Relaxed crystal structures

CaMn4O5 (C2/m), relaxed in r2SCAN+U:
{"group": "C2/m", "cell": {"a": 10.569, "b": 3.207, "c": 7.75, "beta": 119.03}, "sites": [["Ca", "2a", 0, 0, 0], ["Mn", "4i", 0.3988, 0, 0.5923], ["Mn", "4i", 0.8011, 0, 0.2038], ["O", "4i", 0.2043, 0, 0.3079], ["O", "4i", 0.6037, 0, 0.8906], ["O", "2c", 0, 0, 0.5]]}

CaMn4O5 (P-1), relaxed in r2SCAN+U:
{"group": "P-1", "cell": {"a": 6.41, "b": 5.533, "c": 7.761, "alpha": 62, "beta": 89.94, "gamma": 106.8}, "sites": [["Ca", "2i", 0.8473, 0.899, 0.2035], ["Mn", "2i", 0.4507, 0.2998, 0.3952], ["Mn", "2i", 0.0511, 0.697, 0.6011], ["Mn", "2i", 0.6476, 0.0996, 0.796], ["Mn", "2i", 0.2521, 0.5022, 0.0041], ["O", "2i", 0.1559, 0.1005, 0.3067], ["O", "2i", 0.7439, 0.4872, 0.5108], ["O", "2i", 0.3539, 0.8912, 0.6975], ["O", "2i", 0.9503, 0.3172, 0.894], ["O", "2i", 0.5456, 0.7024, 0.0917]]}
